Relaxed surfaces of SrPtO3 (Pnma)

Miller indices refer to the conventional cell with roughly a = 5.4 Å, b = 5.5 Å, c = 9.3 Å. A slab's termination, or an adsorbate's site, needn't be the most stable one. Unless it was free, the lattice is the bulk crystal's, which may come from another functional.

A (001) slab (24 O, 8 Pt and 8 Sr atoms), relaxed in r2SCAN:
40
Lattice="5.5107 0 0 0 5.5796 0 0 0 31.9987" pbc="T T F"
O 1.378 3.432 7.682
Sr 4.133 4.18 7.967
O 0.066 0.577 8.488
O 2.69 0.577 8.488
Pt 1.378 1.998 9.128
Pt 1.378 4.799 9.18
O 0.084 3.374 9.884
O 2.671 3.374 9.884
O 1.378 0.621 10.66
Sr 4.133 1.407 10.705
Sr 1.378 4.162 12.22
O 4.133 4.969 12.251
O 2.852 2.178 13.003
O 5.414 2.178 13.003
Pt 4.133 0.768 13.739
Pt 4.133 3.558 13.727
O 2.852 4.966 14.463
O 5.414 4.966 14.463
Sr 1.378 1.373 15.219
O 4.133 2.183 15.212
O 1.378 3.396 16.787
Sr 4.133 4.207 16.78
O 0.097 0.614 17.536
O 2.658 0.614 17.536
Pt 1.378 2.022 18.271
Pt 1.378 4.811 18.259
O 0.097 3.402 18.996
O 2.658 3.402 18.996
O 1.378 0.61 19.747
Sr 4.133 1.417 19.779
Sr 1.378 4.173 21.294
O 4.133 4.959 21.339
O 2.84 2.206 22.115
O 5.427 2.206 22.115
Pt 4.133 0.781 22.819
Pt 4.133 3.581 22.871
O 2.821 5.003 23.511
O 5.445 5.003 23.511
Sr 1.378 1.4 24.032
O 4.133 2.147 24.317

A (310) slab (72 O, 24 Pt and 24 Sr atoms), relaxed in r2SCAN with the first 44 atoms held:
120
Lattice="9.0762 0 0 0 17.4483 0 0 0 25.929" pbc="T T F"
O 8.287 0.286 11.072
Sr 0.777 6.154 11.224
Sr 8.299 14.863 11.18
O 0.79 3.282 11.333
O 7.54 7.609 11.534
Pt 6.814 12.06 11.492
O 6.075 16.519 11.472
O 3.002 2.073 11.751
O 1.537 10.611 11.814
Pt 2.276 15.07 11.794
O 5.328 6.4 11.953
Sr 5.315 3.528 12.061
Sr 3.761 12.267 12.105
O 3.749 9.396 12.214
Pt 6.8 0.725 12.373
O 7.54 5.184 12.353
O 6.075 13.722 12.416
O 1.537 8.187 12.632
Pt 2.262 3.735 12.675
O 3.002 16.725 12.695
O 8.287 12.513 12.834
Sr 8.299 9.642 12.942
Sr 0.777 0.932 12.987
O 0.79 15.509 13.095
O 6.075 11.298 13.234
O 7.54 2.387 13.297
Pt 6.814 6.839 13.254
O 3.002 14.3 13.513
O 1.537 5.39 13.576
Pt 2.276 9.849 13.556
O 5.328 1.178 13.715
Sr 5.315 15.755 13.824
Sr 3.761 7.046 13.868
O 3.749 4.174 13.976
Pt 6.8 12.952 14.135
O 7.54 17.411 14.115
O 6.075 8.501 14.178
O 1.537 2.965 14.395
Pt 2.262 15.962 14.437
O 3.002 11.503 14.457
O 8.287 7.292 14.596
Sr 8.299 4.42 14.705
Sr 0.777 13.159 14.749
O 0.79 10.288 14.857
O 9.031 8.487 7.27
O 6.663 9.53 7.68
O 3.496 13.818 7.756
Pt 7.41 7.821 8.2
O 0.751 13.642 8.163
Sr 0.496 16.851 8.152
O 7.706 0.878 8.325
Pt 1.153 8.219 8.661
Pt 6.568 11.013 8.727
O 5.273 16.751 8.749
O 1.268 3.976 8.78
Sr 3.999 5.276 8.929
Sr 5.632 14.336 8.85
O 2.443 9.678 8.993
O 7.668 15.677 9.012
O 3.866 2.594 9.13
O 8.187 6.221 9.1
O 5.78 7.045 9.099
Pt 2.319 14.121 9.081
O 1.539 1.223 9.292
Sr 8.086 2.941 9.522
Sr 0.583 11.48 9.6
O 7.404 12.711 9.671
Pt 6.818 17.335 9.686
O 6.044 4.355 9.828
O 2.55 7.277 9.797
Pt 2.248 2.913 9.962
O 1.554 15.732 10.043
O 5.323 11.6 10.219
Sr 3.731 0.172 10.36
Pt 6.766 6.036 10.548
O 3.776 14.598 10.517
O 6.069 1.535 10.69
Sr 5.481 8.88 10.718
Pt 2.218 8.949 10.835
O 7.576 10.404 10.767
O 1.514 13.445 10.863
O 2.984 4.572 10.99
O 6.092 6.002 14.939
Pt 6.858 1.625 15.094
O 7.562 14.577 15.066
O 1.5 0.17 15.162
Sr 3.595 1.694 15.211
O 3.007 9.039 15.239
Pt 2.31 4.538 15.381
O 5.3 13.425 15.412
Sr 5.345 10.402 15.569
O 3.753 16.422 15.71
O 7.522 12.291 15.886
Pt 6.828 7.661 15.967
O 6.526 3.297 16.132
O 3.032 6.219 16.101
Pt 2.258 10.687 16.243
O 1.672 15.311 16.258
Sr 8.493 16.543 16.329
Sr 0.99 7.633 16.407
O 7.537 9.351 16.637
O 3.297 3.529 16.83
O 0.889 4.353 16.829
O 5.21 7.98 16.799
Pt 6.757 13.901 16.848
O 6.633 0.896 16.936
O 1.408 12.345 16.917
Sr 5.078 5.298 17
O 7.808 6.598 17.149
Sr 3.444 13.686 17.079
O 3.803 11.271 17.18
Pt 2.509 17.009 17.202
Pt 7.923 2.355 17.268
O 1.37 9.696 17.604
Pt 1.666 2.753 17.729
Sr 8.58 11.172 17.777
O 8.325 14.38 17.766
O 2.413 1.044 18.249
O 5.581 14.204 18.173
O 0.045 2.087 18.659

A (310) slab (72 O, 24 Pt and 24 Sr atoms), relaxed in r2SCAN with the first 44 atoms held:
120
Lattice="9.0762 0 0 0 17.4483 0 0 0 25.929" pbc="T T F"
O 8.287 0.286 11.072
Sr 0.777 6.154 11.224
Sr 8.299 14.863 11.18
O 0.79 3.282 11.333
O 7.54 7.609 11.534
Pt 6.814 12.06 11.492
O 6.075 16.519 11.472
O 3.002 2.073 11.751
O 1.537 10.611 11.814
Pt 2.276 15.07 11.794
O 5.328 6.4 11.953
Sr 5.315 3.528 12.061
Sr 3.761 12.267 12.105
O 3.749 9.396 12.214
Pt 6.8 0.725 12.373
O 7.54 5.184 12.353
O 6.075 13.722 12.416
O 1.537 8.187 12.632
Pt 2.262 3.735 12.675
O 3.002 16.725 12.695
O 8.287 12.513 12.834
Sr 8.299 9.642 12.942
Sr 0.777 0.932 12.987
O 0.79 15.509 13.095
O 6.075 11.298 13.234
O 7.54 2.387 13.297
Pt 6.814 6.839 13.254
O 3.002 14.3 13.513
O 1.537 5.39 13.576
Pt 2.276 9.849 13.556
O 5.328 1.178 13.715
Sr 5.315 15.755 13.824
Sr 3.761 7.046 13.868
O 3.749 4.174 13.976
Pt 6.8 12.952 14.135
O 7.54 17.411 14.115
O 6.075 8.501 14.178
O 1.537 2.965 14.395
Pt 2.262 15.962 14.437
O 3.002 11.503 14.457
O 8.287 7.292 14.596
Sr 8.299 4.42 14.705
Sr 0.777 13.159 14.749
O 0.79 10.288 14.857
O 8.851 8.963 7.624
O 6.343 9.67 7.625
O 3.478 13.762 7.78
Sr 0.492 16.847 8.148
Pt 7.221 8.063 8.209
O 0.719 13.68 8.164
O 7.702 0.872 8.314
Pt 6.408 11.162 8.673
O 5.262 16.784 8.738
O 1.261 4.003 8.797
Pt 0.986 8.144 8.823
Sr 5.612 14.381 8.837
Sr 3.995 5.269 8.924
O 8.287 6.556 9.018
O 2.293 9.621 8.965
O 7.663 15.688 9.01
O 3.863 2.617 9.114
O 5.73 7.036 9.091
Pt 2.296 14.113 9.082
O 1.532 1.234 9.295
Sr 8.097 2.906 9.539
Sr 0.495 11.435 9.52
O 7.356 12.752 9.672
Pt 6.814 17.341 9.687
O 6.096 4.379 9.802
O 2.497 7.221 9.828
Pt 2.247 2.919 9.966
O 1.544 15.734 10.044
O 5.288 11.628 10.256
Sr 3.724 0.177 10.36
Pt 6.781 6.078 10.529
O 3.765 14.591 10.509
O 6.064 1.54 10.693
Sr 5.502 8.926 10.716
Pt 2.21 8.932 10.845
O 7.579 10.4 10.785
O 1.507 13.444 10.852
O 2.994 4.565 10.996
O 6.082 6.009 14.933
O 1.498 0.174 15.144
Pt 6.866 1.642 15.084
O 7.569 14.578 15.077
Sr 3.574 1.648 15.213
O 3.012 9.035 15.236
Pt 2.295 4.496 15.4
O 5.311 13.432 15.42
Sr 5.352 10.397 15.569
O 3.788 16.394 15.673
O 7.532 12.289 15.885
Pt 6.83 7.655 15.963
O 6.579 3.353 16.101
O 2.98 6.195 16.127
Pt 2.262 10.681 16.242
O 1.72 15.271 16.257
Sr 0.979 7.668 16.39
Sr 8.581 16.587 16.409
O 7.544 9.34 16.634
O 3.346 3.538 16.838
O 5.214 7.957 16.815
Pt 6.78 13.909 16.847
O 0.789 4.018 16.911
O 1.414 12.334 16.919
O 6.783 0.953 16.964
Sr 5.081 5.305 17.005
Pt 8.09 2.43 17.106
O 7.816 6.571 17.132
Sr 3.464 13.641 17.092
O 3.814 11.239 17.191
Pt 2.668 16.861 17.256
O 1.374 9.702 17.615
Pt 1.856 2.511 17.72
Sr 8.584 11.175 17.781
O 8.357 14.342 17.765
O 5.598 14.26 18.149
O 2.734 0.904 18.304
O 0.225 1.611 18.305

A (213) slab (72 O, 24 Pt and 24 Sr atoms), relaxed in r2SCAN with the first 52 atoms held:
120
Lattice="11.9949 0 0 2.4681 12.1042 0 0 0 27.8149" pbc="T T F"
O 10.465 2.754 11.544
Pt 5.677 3.6 11.45
O 5.073 5.525 11.496
Pt 6.922 9.65 11.459
O 5.159 10.642 11.461
O 13.983 10.67 11.582
O 3.897 3.435 12.388
O 7.416 11.351 12.426
O 0.727 3.463 12.51
Pt 10.958 4.456 12.512
O 12.807 8.58 12.475
Pt 12.203 10.506 12.521
O 9.109 0.343 12.574
O 9.185 5.47 12.552
Sr 11.845 0.757 12.917
Sr 8.289 2.768 12.943
Sr 7.06 6.835 12.949
Sr 3.504 8.847 12.975
O 6.164 4.133 13.341
O 6.24 9.261 13.319
O 2.541 1.024 13.418
Pt 4.391 5.148 13.381
O 2.627 6.141 13.383
Pt 5.614 11.202 13.372
O 11.451 6.169 13.505
O 10.401 10.357 13.466
O 4.884 6.85 14.349
O 3.834 11.038 14.31
O 10.276 4.079 14.397
Pt 9.671 6.004 14.443
O 12.658 11.066 14.432
Pt 10.894 12.059 14.434
O 6.653 0.969 14.474
O 9.045 7.946 14.496
Sr 11.781 8.36 14.839
Sr 4.528 2.334 14.872
Sr 0.972 4.345 14.898
Sr 8.225 10.371 14.865
O 3.708 4.76 15.241
Pt 1.859 0.646 15.303
O 12.09 1.639 15.305
Pt 3.082 6.701 15.294
O 2.478 8.626 15.34
O 6.1 11.736 15.263
O 8.919 1.667 15.427
O 7.869 5.855 15.388
O 13.297 6.536 16.232
O 2.352 2.348 16.271
O 10.212 11.681 16.319
Pt 7.14 1.503 16.365
O 10.126 6.564 16.354
Pt 8.363 7.557 16.356
O 3.234 11.817 7.767
O 4.685 7.785 7.942
Pt 1.472 1.162 8.739
O 3.338 5.582 8.733
O 3.185 0.346 8.793
O 11.609 2.234 8.815
Pt 2.989 7.442 8.765
O 2.281 9.406 8.807
Sr 4.878 10.1 8.844
O 9.289 6.507 9.03
O 8.275 0.755 9.056
Sr 5.648 5.779 9.082
Sr 13.166 11.773 9.108
Pt 7.226 2.236 9.346
Sr 9.76 4 9.299
O 5.414 3.116 9.509
Pt 8.263 7.918 9.587
O 7.622 9.885 9.587
O 2.045 2.889 9.737
O 13.11 7.228 9.716
O 7.47 3.853 10.5
O 6.478 7.932 10.494
O 0.789 0.953 10.581
Pt 12.255 2.855 10.609
O 11.658 4.831 10.642
O 3.284 8.05 10.609
Pt 13.523 8.972 10.588
O 11.718 9.964 10.605
Sr 2.334 5.146 10.912
Sr 3.68 1.268 11.012
Sr 10.995 7.312 11.112
Sr 9.561 11.497 11.099
O 8.68 8.62 11.431
O 6.208 1.709 11.634
O 6.609 3.394 16.181
O 6.605 8.586 16.384
Sr 5.724 5.709 16.716
Sr 4.29 9.895 16.703
Sr 9.137 3.835 16.803
Sr 12.951 12.06 16.903
O 1.159 0.271 17.173
Pt 0.562 2.247 17.206
O 12.028 4.149 17.234
O 3.567 7.242 17.21
Pt 1.762 8.235 17.227
O 12.001 9.157 17.206
O 5.347 1.249 17.315
O 8.807 9.275 17.321
O 10.772 2.214 18.078
O 2.175 9.979 18.099
O 7.663 7.322 18.228
Pt 7.022 9.288 18.228
O 7.403 1.986 18.306
Sr 3.057 1.103 18.516
Pt 5.591 2.866 18.468
Sr 2.119 5.434 18.706
Sr 9.637 11.427 18.733
O 4.542 4.347 18.759
O 5.996 10.699 18.785
O 1.208 2.868 19
O 9.632 4.756 19.022
Sr 10.407 7.107 18.971
O 13.004 7.8 19.008
Pt 11.345 3.941 19.076
Pt 12.296 9.765 19.05
O 11.947 11.625 19.082
O 10.6 9.421 19.873
O 12.051 5.39 20.048

A (102) slab (36 O, 12 Pt and 12 Sr atoms), relaxed in r2SCAN with the first 22 atoms held:
60
Lattice="5.5107 0 0 0 14.3841 0 0 0 25.9619" pbc="T T F"
O 2.854 8.386 11.221
O 5.412 8.386 11.221
O 0.098 3.068 11.584
O 2.657 3.068 11.584
Pt 1.378 1.538 11.894
O 0.098 14.364 12.208
O 2.657 14.364 12.208
O 4.133 5.757 12.395
Pt 4.133 7.761 12.682
Sr 1.378 5.117 12.9
O 4.133 9.789 12.931
Sr 4.133 12.345 12.871
Sr 4.133 2.008 13.426
O 1.378 11.721 13.395
Sr 1.378 9.164 13.455
Pt 1.378 13.749 13.643
O 1.378 1.368 13.93
O 2.854 7.146 14.117
O 5.412 7.146 14.117
Pt 4.133 5.587 14.431
O 2.854 4.057 14.741
O 5.412 4.057 14.741
O 0.607 12.159 8.117
O 0.081 7.35 8.19
O 2.672 7.366 8.199
Pt 1.382 6.04 8.485
O 0.082 4.385 8.781
O 2.685 4.384 8.784
O 4.321 10.118 8.911
Sr 1.373 9.414 8.954
Pt 4.529 12.113 9.137
O 3.983 13.9 9.061
Sr 4.145 2.382 9.41
O 1.382 1.685 9.857
Sr 4.135 6.361 9.872
Sr 1.643 13.458 9.969
Pt 1.382 3.723 10.121
O 1.383 5.679 10.434
O 3.023 11.564 10.542
O 0.032 11.336 10.634
Pt 4.156 9.914 10.902
O 0.067 13.108 15.088
O 2.62 13.137 15.148
Pt 1.396 11.554 15.418
O 2.852 10.237 15.506
O 0.149 9.996 15.705
O 4.091 1.473 15.922
Pt 4.043 3.432 16.245
Sr 3.869 8.152 16.157
Sr 1.532 1.058 16.341
O 4.09 5.482 16.469
Sr 1.28 5.038 16.843
Sr 4.16 11.974 16.866
Pt 1.075 9.259 17.274
O 2.508 3.067 17.358
O 1.233 11.28 17.41
O 1.605 7.501 17.496
O 5.218 2.689 17.635
Pt 4.392 0.873 17.805
O 3.924 13.732 18.616

A (212) slab (60 O, 20 Pt and 20 Sr atoms), relaxed in r2SCAN:
100
Lattice="10.654 0 0 -2.922 12.0027 0 0 0 26.1356" pbc="T T F"
O -2.64 11.105 7.168
O 5.793 2.539 7.502
O 9.728 2.806 7.683
O 2.716 5.59 8.094
O 7.343 8.57 8.135
Sr 5.164 5.365 8.181
Sr 1.03 1.133 8.298
O 4.456 7.606 8.348
Sr 7.616 1.28 8.539
Pt 7.072 10.363 8.522
Pt 4.428 2.422 8.707
Pt 8.97 4.139 8.657
O 7.604 5.659 8.802
Pt 2.643 7.368 8.824
O 5.164 10.519 9.062
O 2.524 2.835 9.2
O 0.62 7.347 9.299
O 9.758 0.317 9.44
O 2.404 9.209 9.802
O 7.588 3.397 9.921
Sr 1.202 4.871 9.913
Sr -1.784 7.793 9.888
O 2.305 0.339 10.271
O 9.296 5.112 10.414
O 7.029 9.934 10.544
O 4.348 2.004 10.636
Pt 7.279 5.204 10.742
Sr 4.826 8.404 10.659
O 2.558 6.891 10.762
Pt 5.653 11.395 10.785
O 7.103 0.759 10.969
O 5.279 5.383 11.012
Pt 1.134 8.26 11.017
Sr 1.657 11.383 11.027
Pt 2.399 2.151 11.066
O -0.341 9.64 11.224
O 0.442 2.414 11.478
O 7.11 7.026 11.596
O 2.359 4.021 12.043
Sr -2.097 11.557 11.979
O 4.404 10.464 12.073
Sr 8.755 2.815 12.273
O -0.172 7.332 12.305
O 9.084 0.222 12.578
Sr 4.768 3.234 12.738
O 7.06 4.717 12.697
O 1.602 9.134 12.804
Pt 5.705 6.232 12.851
Pt 7.07 0.263 12.956
O 2.28 1.643 13.03
O 4.418 7.768 13.105
Pt -0.372 9.149 13.18
O 5.095 0.277 13.331
Pt 0.993 3.179 13.284
O -0.362 4.694 13.439
Sr 1.93 6.178 13.398
O 8.268 9.19 13.557
O 6.87 2.079 13.831
Sr 8.597 6.597 13.863
O 4.339 5.391 14.092
O -0.628 10.95 14.062
Sr 5.873 9.858 14.157
O -0.412 2.386 14.539
O 6.256 6.998 14.658
O 4.117 11.774 14.911
Pt 5.564 1.152 15.119
O 1.419 4.028 15.124
Pt 4.299 7.261 15.07
Sr 2.119 10.032 15.109
O -0.405 8.653 15.167
O 4.14 2.521 15.373
Pt -0.581 4.208 15.394
Pt -1.877 10.02 15.351
Sr 1.872 1.007 15.476
O 2.35 7.408 15.5
O 7.401 11.48 15.592
O 8.056 4.3 15.722
O 4.393 9.073 15.864
Sr 8.482 1.618 16.248
Sr 5.496 4.541 16.222
O -0.89 6.014 16.215
O 4.294 0.202 16.334
O 7.594 9.095 16.695
O 6.078 2.065 16.836
O 4.173 6.576 16.936
O -1.388 10.895 17.073
Pt 4.055 2.044 17.312
O -0.906 3.753 17.334
Pt 2.27 6.99 17.429
Pt 8.382 5.272 17.478
Sr -0.918 8.132 17.597
Pt 7.358 11.052 17.614
O 2.242 1.806 17.788
Sr 5.668 8.278 17.837
O 10.009 0.841 18
O 3.982 3.822 18.042
Sr 1.534 4.046 17.955
O 7.624 6.606 18.453
O 0.905 6.872 18.634
O 6.415 10.31 18.967

A (211) slab (60 O, 20 Pt and 20 Sr atoms), relaxed in r2SCAN:
100
Lattice="10.6182 0 0 -4.8981 10.9492 0 0 0 30.0571" pbc="T T F"
O 0.045 10.544 6.271
Pt 4.992 0.323 7.836
O 5.78 10.105 7.788
O 6.246 0.783 9.307
Pt 5.648 10.857 9.349
O 3.823 0.771 9.356
O -0.069 1.832 10.019
O 2.771 7.115 10.066
Sr 2.462 9.531 10.091
O 6.625 4.763 10.239
O -1.358 4.678 10.267
Sr -2.217 9.187 10.285
Sr 7.843 2.66 10.437
O 0.112 9.627 10.715
Sr 2.536 2.574 10.808
O 9.203 0.004 10.927
Pt 5.059 0.648 10.903
Pt -2.646 5.915 10.919
O -3.862 10.861 11.085
O 5.093 2.64 11.384
O 2.568 4.845 11.55
O 6.729 7.507 11.649
O -1.302 7.34 11.784
Pt -0.209 1.262 11.918
Pt 2.684 6.799 11.855
Sr 5.174 5.004 12.221
Sr 0.061 5.055 12.264
O 6.329 0.649 12.493
O 3.785 0.721 12.487
O 2.787 8.794 12.46
O 9.125 2.604 12.718
O 1.067 2.555 12.803
O 7.838 5.595 12.866
Sr 5.356 9.205 13.035
Sr 0.063 9.175 13.125
Pt 5.093 2.031 13.31
Pt -2.666 7.522 13.261
O 3.868 6.715 13.542
O 1.439 6.82 13.505
O -2.595 9.51 13.726
O -0.298 0.68 13.88
O 6.413 3.343 14.148
O 3.857 3.403 14.156
Pt -0.249 2.671 14.34
Pt 2.701 8.136 14.377
Sr 7.722 0.979 14.591
Sr 2.382 0.982 14.662
O -0.191 4.646 14.788
O 6.62 7.647 14.805
O -1.451 7.533 14.894
O 1.451 9.527 15.163
O 5.089 1.464 15.269
O 3.998 9.413 15.252
Sr 2.516 5.128 15.395
Sr 7.794 5.131 15.466
Pt 5.147 3.44 15.717
Pt -2.701 8.924 15.68
O 1.041 2.707 15.901
O 9.103 2.768 15.909
O 5.196 5.43 16.177
O 2.595 7.549 16.331
O -3.868 10.345 16.516
O -1.439 10.24 16.552
Pt -0.195 4.08 16.748
Pt 2.666 9.537 16.796
Sr -0.063 7.885 16.932
Sr 5.262 7.854 17.023
O 7.678 0.515 17.191
O 6.392 3.506 17.34
O 3.831 3.555 17.254
O 1.113 5.389 17.57
O -1.431 5.461 17.564
O -2.787 8.266 17.597
Sr -0.276 1.106 17.836
Sr 4.837 1.056 17.793
Pt 5.107 4.848 18.139
Pt -2.684 10.261 18.203
O 1.302 9.719 18.273
O 3.889 9.553 18.408
O 2.33 1.266 18.507
O -0.195 3.471 18.673
O 3.862 6.199 18.972
Pt 7.544 0.195 19.138
O 6.313 6.107 19.13
Sr 2.362 3.536 19.249
Pt -0.161 5.463 19.154
O -0.112 7.432 19.342
Sr 7.674 3.45 19.62
O 8.891 1.348 19.818
O 6.256 1.433 19.79
Sr 2.217 7.873 19.772
O 4.967 4.279 20.038
Sr -2.462 7.528 19.966
O -2.771 9.944 19.992
O 1.075 5.34 20.701
Pt 4.97 6.202 20.708
O -1.348 5.328 20.75
Pt -0.094 5.788 22.221
O 4.838 6.954 22.269
O -0.045 6.516 23.786
